Relaxed surfaces of LiCa3CoO6 (R-3c)

Miller indices refer to the conventional cell with roughly a = 9.0 Å, c = 10.5 Å. A slab's termination, or an adsorbate's site, needn't be the most stable one. Unless it was free, the lattice is the bulk crystal's, which may come from another functional.

A (11-20) slab (12 Ca, 4 Co, 4 Li and 24 O atoms, net moment 8 μB), relaxed in r2SCAN:
44
Lattice="6.3013 0 0 -0.3609 8.6817 0 0 0 22.7419" pbc="T T F"
Ca 0.747 0.492 6.503
Ca 2.175 3.609 6.502
O 0.24 5.197 6.481
O 2.338 7.61 6.461
O 0.169 2.589 6.948
Ca 4.435 6.393 6.892
O 2.74 1.518 6.98
O 4.215 4.166 7.255
O 4.65 8.621 7.271
Li 4.612 2.042 7.463
Co 6.041 4.205 7.823
Co 2.816 8.566 7.83
Li 1.274 6.381 8.049
O 1.543 4.316 8.514
O 1.013 8.444 8.508
O 5.691 5.803 8.803
O 3.165 6.961 8.792
Ca 1.461 2.041 9.192
O 3.605 0.845 9.312
O 5.61 3.232 9.298
Ca 3.623 4.808 9.55
Ca 5.234 7.955 9.556
Ca 0.473 4.807 10.712
Ca 2.083 7.954 10.714
O 0.458 0.847 10.962
O 2.462 3.233 10.961
Ca 4.611 2.039 11.075
O 2.543 5.801 11.467
O 0.016 6.959 11.469
O 4.695 4.315 11.751
O 4.166 8.444 11.755
Li 4.429 6.381 12.215
Co 2.893 4.2 12.437
Co -0.332 8.56 12.442
Li 1.459 2.041 12.794
O 1.062 4.151 13
O 1.497 8.607 13.003
O 5.897 1.502 13.304
O 3.326 2.575 13.299
Ca 1.28 6.378 13.372
Ca 3.896 0.483 13.764
Ca 5.324 3.597 13.762
O 3.382 5.172 13.794
O 5.478 7.586 13.796

A (11-20) slab with H added as an adsorbate (12 Ca, 4 Co, 1 H, 4 Li and 24 O atoms, net moment 7 μB), relaxed in r2SCAN with the first 15 atoms held:
45
Lattice="6.3013 0 0 -0.3609 8.6817 0 0 0 22.7419" pbc="T T F"
Ca 0.747 0.492 6.503
Ca 2.174 3.609 6.502
O 0.24 5.197 6.481
O 2.338 7.61 6.461
O 0.169 2.589 6.948
Ca 4.435 6.393 6.892
O 2.74 1.518 6.98
O 4.215 4.166 7.255
O 4.65 8.621 7.271
Li 4.612 2.042 7.463
Co 6.041 4.205 7.823
Co 2.816 8.566 7.83
Li 1.274 6.381 8.049
O 1.543 4.316 8.514
O 1.013 8.444 8.508
O 5.691 5.81 8.816
O 3.161 6.959 8.801
Ca 1.45 2.041 9.194
O 3.612 0.835 9.319
O 5.602 3.24 9.287
Ca 3.608 4.78 9.524
Ca 5.234 7.969 9.562
Ca 0.476 4.818 10.716
Ca 2.053 7.987 10.715
O 0.458 0.876 10.92
Ca 4.625 2.037 11.042
O 2.411 3.197 10.974
O 2.53 5.78 11.439
O -0.014 6.976 11.583
O 4.679 4.318 11.705
O 4.156 8.406 11.824
Li 4.362 6.335 12.077
Co 2.901 4.227 12.443
Li 1.424 2.058 12.527
Co -0.352 8.602 12.452
O 1.103 4.227 13.048
O 1.452 8.674 13.007
O 5.844 1.534 13.234
O 3.319 2.696 13.328
Ca 1.354 6.437 13.439
Ca 5.341 3.707 13.742
Ca 3.867 0.538 13.785
O 3.52 5.389 13.755
H 4.852 6.849 14.009
O 5.469 7.598 14.135

A (11-20) slab with H added as an adsorbate (12 Ca, 4 Co, 1 H, 4 Li and 24 O atoms, net moment 7 μB), relaxed in r2SCAN with the first 15 atoms held:
45
Lattice="6.3013 0 0 -0.3609 8.6817 0 0 0 22.7419" pbc="T T F"
Ca 0.747 0.492 6.503
Ca 2.174 3.609 6.502
O 0.24 5.197 6.481
O 2.338 7.61 6.461
O 0.169 2.589 6.948
Ca 4.435 6.393 6.892
O 2.74 1.518 6.98
O 4.215 4.166 7.255
O 4.65 8.621 7.271
Li 4.612 2.042 7.463
Co 6.041 4.205 7.823
Co 2.816 8.566 7.83
Li 1.274 6.381 8.049
O 1.543 4.316 8.514
O 1.013 8.444 8.508
O 5.693 5.804 8.803
O 3.167 6.962 8.803
Ca 1.457 2.033 9.195
O 3.608 0.83 9.314
O 5.609 3.226 9.287
Ca 3.631 4.813 9.544
Ca 5.254 7.968 9.567
Ca 0.486 4.784 10.698
Ca 2.11 7.933 10.732
O 2.486 3.204 10.908
Ca 4.587 2.038 10.997
O 0.494 0.946 11.081
O 0.04 6.969 11.431
O 2.557 5.766 11.499
O 4.722 4.321 11.743
O 4.216 8.467 11.77
Li 4.467 6.34 12.28
Co 2.942 4.158 12.408
Li 1.544 2.08 12.478
Co -0.3 8.458 12.468
O 1.079 4.04 12.959
O 1.489 8.49 13.09
O 3.465 2.469 13.174
Ca 1.28 6.262 13.401
Ca 3.889 0.362 13.773
O 6.039 1.366 13.753
Ca 5.323 3.635 13.765
O 3.38 5.069 13.84
O 5.439 7.387 13.793
H 0.437 1.027 14.325

A (11-20) slab with H added as an adsorbate (12 Ca, 4 Co, 1 H, 4 Li and 24 O atoms, net moment 7 μB), relaxed in r2SCAN with the first 15 atoms held:
45
Lattice="6.3013 0 0 -0.3609 8.6817 0 0 0 22.7419" pbc="T T F"
Ca 0.747 0.492 6.503
Ca 2.174 3.609 6.502
O 0.24 5.197 6.481
O 2.338 7.61 6.461
O 0.169 2.589 6.948
Ca 4.435 6.393 6.892
O 2.74 1.518 6.98
O 4.215 4.166 7.255
O 4.65 8.621 7.271
Li 4.612 2.042 7.463
Co 6.041 4.205 7.823
Co 2.816 8.566 7.83
Li 1.274 6.381 8.049
O 1.543 4.316 8.514
O 1.013 8.444 8.508
O 5.692 5.813 8.81
O 3.162 6.965 8.798
Ca 1.449 2.034 9.189
O 3.609 0.839 9.324
O 5.602 3.242 9.289
Ca 3.614 4.809 9.535
Ca 5.234 7.969 9.568
Ca 0.453 4.82 10.704
Ca 2.057 7.976 10.713
O 0.468 0.884 10.923
O 2.445 3.228 10.957
Ca 4.635 2.022 11.054
O 2.511 5.802 11.448
O -0.038 6.964 11.573
O 4.676 4.307 11.721
O 4.171 8.407 11.818
Li 4.375 6.351 12.185
Co 2.876 4.19 12.413
Co -0.336 8.592 12.447
Li 1.443 2.046 12.659
O 1.055 4.139 12.996
O 1.451 8.607 13.03
O 5.891 1.475 13.304
O 3.322 2.569 13.284
Ca 1.294 6.353 13.377
Ca 5.305 3.612 13.737
Ca 3.844 0.486 13.764
O 3.398 5.186 13.759
O 5.496 7.605 14.123
H -0.34 8.224 14.701

A (11-20) slab (12 Ca, 4 Co, 4 Li and 24 O atoms, net moment 8 μB), relaxed in r2SCAN with the first 15 atoms held:
44
Lattice="6.3013 0 0 -0.3609 8.6817 0 0 0 22.7419" pbc="T T F"
Ca 0.747 0.492 6.503
Ca 2.174 3.609 6.502
O 0.24 5.197 6.481
O 2.338 7.61 6.461
O 0.169 2.589 6.948
Ca 4.435 6.393 6.892
O 2.74 1.518 6.98
O 4.215 4.166 7.255
O 4.65 8.621 7.271
Li 4.612 2.042 7.463
Co 6.041 4.205 7.823
Co 2.816 8.566 7.83
Li 1.274 6.381 8.049
O 1.543 4.316 8.514
O 1.013 8.444 8.508
O 5.691 5.808 8.807
O 3.163 6.96 8.799
Ca 1.46 2.034 9.191
O 3.608 0.842 9.31
O 5.603 3.241 9.296
Ca 3.621 4.818 9.554
Ca 5.242 7.976 9.553
Ca 0.469 4.799 10.707
Ca 2.077 7.955 10.723
O 2.468 3.226 10.943
O 0.499 0.884 10.958
Ca 4.617 2.021 11.049
O 2.523 5.789 11.513
O 0.007 6.988 11.466
O 4.174 8.432 11.744
O 4.69 4.321 11.765
Li 4.434 6.391 12.277
Co 2.891 4.167 12.432
Co -0.34 8.542 12.463
Li 1.495 2 12.624
O 1.043 4.076 12.976
O 1.466 8.536 13.04
O 3.375 2.483 13.231
O 5.916 1.389 13.325
Ca 1.209 6.323 13.408
Ca 3.879 0.364 13.769
Ca 5.312 3.555 13.756
O 3.333 5.048 13.85
O 5.403 7.429 13.794
